Relaxed structures: Tm on InGaP2(110)

The contact is strained to fit the semiconductor's face, in one or more orientations, and the learned potential PET-MAD chose the terminations. DFT then relaxed each cell, with the semiconductor's middle held.

A periodic cell with two interfaces (Ga12In11P28Tm15), relaxed in r2SCAN:
66
Lattice="4.002 5.7136 0 -4.002 5.7136 0 2.8322 -1.1658 33.7352" pbc="T T T"
In -2.001 2.857 0
In 2.001 2.857 0
P 0 4.406 0
P 0 10.119 0
Ga 0 5.714 2.001
Ga 4.002 5.714 2.001
P -2.001 7.021 2.001
P 2.001 7.021 2.001
In 2.001 2.857 4.002
P 0 4.406 4.002
In 2.001 8.57 4.002
P 0 10.119 4.002
Ga 0 5.714 6.003
Ga 4.002 5.714 6.003
P -2.001 7.021 6.003
P 2.001 7.021 6.003
In 1.922 2.918 7.886
P 0.064 9.987 7.858
P -0.05 4.511 8.172
In 2.102 8.405 8.174
Ga 3.846 5.749 9.604
P 1.799 1.405 10.007
Ga -0.551 5.504 10.471
In 1.867 7.306 10.733
Tm 1.773 3.995 11.015
P 0.205 9.587 12.065
Tm 0.49 0.815 12.294
Tm -0.222 7.103 12.987
Tm -1.406 3.592 13.226
P 1.26 3.101 13.466
Tm 3.118 4.656 14.561
P -2.205 5.665 14.722
P 2.108 7.139 15.099
Tm 0.736 2.187 15.97
Tm -0.171 6.342 16.378
P 3.081 3.248 16.839
Tm 1.733 9.397 16.789
Tm 2.591 5.749 17.923
Tm -0.101 8.056 19.349
Tm -0.12 3.777 19.837
P 2.493 4.518 20.266
Tm 4.986 5.74 20.476
P -0.553 6.192 21.255
P 1.456 8.995 21.297
P 0.347 2.159 22.041
Tm 1.955 6.513 22.02
Tm 2.903 2.946 22.568
Tm -0.885 4.289 23.253
Ga 4.473 5.857 23.507
Ga 2.002 5.02 24.297
In 0.964 7.317 25.538
In 0.815 1.627 25.676
P 2.837 3.219 25.679
P 2.864 9.005 25.776
Ga -1.17 4.548 27.732
Ga 2.832 4.548 27.732
P 0.831 5.855 27.732
P 4.833 5.855 27.732
In 0.831 1.691 29.733
P 2.832 3.24 29.733
In 0.831 7.405 29.733
P 2.832 8.954 29.733
Ga -1.17 4.548 31.734
Ga 2.832 4.548 31.734
P 0.831 5.855 31.734
P 4.833 5.855 31.734

A periodic cell with two interfaces (Ga32In32P71Tm50), relaxed in r2SCAN:
185
Lattice="4.002 5.7136 0 -12.0061 11.4271 0 -0.1108 2.8417 38.9184" pbc="T T T"
In -2.001 2.857 0
In 2.001 2.857 0
P -4.002 4.406 0
P 0 4.406 0
In -6.003 8.57 0
In -2.001 8.57 0
P -8.004 10.119 0
P -4.002 10.119 0
In -6.003 14.284 0
P -8.004 15.833 0
Ga -4.002 5.714 2.001
Ga 0 5.714 2.001
P -6.003 7.021 2.001
P -2.001 7.021 2.001
P 2.001 7.021 2.001
Ga -8.004 11.427 2.001
Ga -4.002 11.427 2.001
P -10.005 12.735 2.001
P -6.003 12.735 2.001
Ga -8.004 17.141 2.001
In -2.001 2.857 4.002
P -4.002 4.406 4.002
P 0 4.406 4.002
In -6.003 8.57 4.002
In -2.001 8.57 4.002
P -8.004 10.119 4.002
P -4.002 10.119 4.002
In -10.005 14.284 4.002
In -6.003 14.284 4.002
P -8.004 15.833 4.002
Ga -4.002 5.714 6.003
Ga 0 5.714 6.003
P -6.003 7.021 6.003
P -2.001 7.021 6.003
P 2.001 7.021 6.003
Ga -8.004 11.427 6.003
Ga -4.002 11.427 6.003
P -10.005 12.735 6.003
P -6.003 12.735 6.003
Ga -8.004 17.141 6.003
P -0.078 4.414 7.914
In -5.941 14.357 7.926
P -7.856 10.281 7.995
P -8.088 15.966 8.039
P -4.076 10.197 8.12
In -10.047 14.306 8.053
In -1.901 2.577 8.165
P -3.939 4.405 8.243
In -2.167 8.203 8.276
In -5.98 8.347 8.254
Tm -9.972 11.212 9.448
Tm -2.016 10.987 9.801
Ga -0.201 5.757 9.877
Ga -3.152 6.201 9.93
Tm -5.848 11.57 9.875
Ga 2.86 6.004 10.067
Ga 0.78 2.185 10.359
Ga -7.261 7.718 10.601
P -5.546 14.257 10.605
Tm 0.975 8.664 10.965
In -8.597 13.28 11.163
Tm -4.513 8.451 11.526
P -0.523 3.784 11.684
P -1.816 9.155 11.91
Tm -7.983 10.136 12.199
Tm -1.268 6.438 12.418
P -5.473 10.897 12.489
Tm 1.989 4.357 12.607
In -4.155 5.37 12.832
Tm -11.494 12.594 12.951
Tm -3.087 11.893 13.127
P 1.44 6.965 13.184
Tm -6.43 13.475 13.235
P -8.809 12.185 13.725
Tm -1.894 3.633 14.265
P -3.996 14.217 14.297
P -7.717 15.877 14.276
Tm -1.956 9.004 14.899
P 0.638 3.324 14.954
Tm -5.689 9.948 15.085
P -1.926 6.202 15.384
Tm 0.68 6.1 15.631
Tm -4.587 6.58 15.649
Tm -8.973 13.933 15.651
Tm -9.345 10.373 15.757
Tm -8.114 17.993 16.12
Tm -4.205 12.865 16.599
Tm 0.854 9.656 17.426
Tm 0.289 3.721 17.915
Tm -2.404 10.514 17.957
Tm -1.525 7.222 18.131
Tm -5.476 8.637 18.176
Tm -7.846 15.122 18.232
Tm -6.93 11.794 18.305
Tm -10.172 12.386 18.75
Tm 2.321 6.275 18.947
Tm -4.817 14.89 19.402
P -3.544 8.95 19.975
Tm -3.923 6.178 20.12
P -7.223 16.286 20.492
Tm 1.903 8.932 20.583
Tm -4.113 11.82 20.592
Tm -10.003 14.908 20.96
Tm -0.368 5.943 21.432
Tm -5.669 8.87 21.741
Tm -8.568 11.488 21.697
Tm -1.623 9.12 21.787
P -1.756 11.806 22.07
P -4.23 14.337 22.086
Tm -6.795 14.491 22.467
Tm -8.256 17.664 22.542
P -0.235 3.376 22.71
Ga -5.995 11.415 23.025
P -1.217 7.199 23.731
Tm 1.332 8.094 23.739
Tm -3.718 6.199 23.813
P -6.115 16.93 23.903
Tm -3.475 12.287 24.087
Tm -9.901 14.254 24.124
Ga -4.35 9.477 24.268
Tm -7.906 9.922 24.792
P 2.221 5.722 24.897
In -6.791 13.16 25.131
Tm -0.495 5.083 25.272
P 0.845 9.826 25.614
Tm -1.763 8.902 25.908
In -5.194 7.596 26.158
Tm -7.399 16.315 26.177
In -5.271 11.027 26.517
P -3.839 13.402 26.576
In -11.378 13.759 26.593
In -8.789 12.263 27.081
Tm 1.675 7.383 27.162
P -0.968 6.783 27.425
Tm -3.501 5.674 27.739
P -10.103 15.822 28.621
Ga -4.158 8.569 28.735
P -2.061 10 28.651
P -6.187 15.639 28.662
P -6.05 10.049 28.824
Ga -4.103 14.452 28.767
Ga -8.212 14.208 28.891
Ga -0.029 2.845 29.092
P 1.738 9.475 29.065
Ga -0.456 8.358 29.195
In 1.918 5.643 30.844
P -4.117 7.274 30.823
In -2.152 11.424 30.825
P -4.092 13.07 30.816
In -6.09 17.042 30.82
In -2.199 5.601 30.914
In -6.099 11.505 30.903
P -8.153 12.985 30.955
P -8.068 18.624 31.002
P -0.181 7.085 31.102
Ga -0.111 2.842 32.915
Ga -4.113 8.555 32.915
Ga -0.111 8.555 32.915
P -6.114 9.863 32.915
P -2.112 9.863 32.915
P 1.89 9.863 32.915
Ga -8.115 14.269 32.915
Ga -4.113 14.269 32.915
P -10.116 15.577 32.915
P -6.114 15.577 32.915
In -2.112 5.698 34.916
In 1.89 5.698 34.916
P -4.113 7.247 34.916
P -0.111 7.247 34.916
In -6.114 11.412 34.916
In -2.112 11.412 34.916
P -8.115 12.961 34.916
P -4.113 12.961 34.916
In -6.114 17.126 34.916
P -8.115 18.675 34.916
Ga -0.111 2.842 36.917
Ga -4.113 8.555 36.917
Ga -0.111 8.555 36.917
P -6.114 9.863 36.917
P -2.112 9.863 36.917
P 1.89 9.863 36.917
Ga -8.115 14.269 36.917
Ga -4.113 14.269 36.917
P -10.116 15.577 36.917
P -6.114 15.577 36.917
